Relaxed crystal structures

PbGd2Se4 (I-42d), relaxed in r2SCAN:
{"group": "I-42d", "cell": {"a": 8.941, "c": 8.895}, "sites": [["Pb", "4a", 0, 0, 0], ["Gd", "8d", 0.3686, 0.25, 0.125], ["Se", "16e", 0.0723, 0.3253, 0.9368]]}

PbGd2Se4 (Fd-3m), relaxed in r2SCAN:
{"group": "Fd-3m", "origin": 2, "cell": {"a": 12.201}, "sites": [["Pb", "8a", 0.125, 0.125, 0.125], ["Gd", "16d", 0.5, 0.5, 0.5], ["Se", "32e", 0.2627, 0.2627, 0.2627]]}

Gd2CdSe4 (I-42d), relaxed in r2SCAN:
{"group": "I-42d", "cell": {"a": 9.681, "c": 8.558}, "sites": [["Cd", "4a", 0, 0, 0], ["Gd", "8d", 0.2671, 0.25, 0.125], ["Se", "16e", 0.0487, 0.2563, 0.8882]]}

Gd2MgSe4 (I-42d), relaxed in r2SCAN:
{"group": "I-42d", "cell": {"a": 9.653, "c": 8.52}, "sites": [["Mg", "4a", 0, 0, 0], ["Gd", "8d", 0.2718, 0.25, 0.125], ["Se", "16e", 0.048, 0.249, 0.8913]]}

Gd2PdSe4 (I-42d), relaxed in r2SCAN:
{"group": "I-42d", "cell": {"a": 9.527, "c": 8.491}, "sites": [["Pd", "4a", 0, 0, 0], ["Gd", "8d", 0.2704, 0.25, 0.125], ["Se", "16e", 0.048, 0.2482, 0.9015]]}

Gd2SnSe4 (Fdd2), relaxed in r2SCAN:
{"group": "Fdd2", "cell": {"a": 13.497, "b": 14.333, "c": 8.453}, "sites": [["Sn", "8a", 0, 0, 0.05], ["Gd", "16b", 0.2701, 0.9961, 0.0856], ["Se", "16b", 0.1479, 0.095, 0.8545], ["Se", "16b", 0.122, 0.8311, 0.067]]}

BaGd2Se4 (Fd-3m), relaxed in r2SCAN:
{"group": "Fd-3m", "origin": 2, "cell": {"a": 12.479}, "sites": [["Ba", "8a", 0.125, 0.125, 0.125], ["Gd", "16d", 0.5, 0.5, 0.5], ["Se", "32e", 0.2673, 0.2673, 0.2673]]}

Gd2HgSe4 (I-42d), relaxed in r2SCAN:
{"group": "I-42d", "cell": {"a": 9.681, "c": 8.604}, "sites": [["Gd", "8d", 0.2585, 0.25, 0.125], ["Hg", "4a", 0, 0, 0], ["Se", "16e", 0.0488, 0.2441, 0.3687]]}
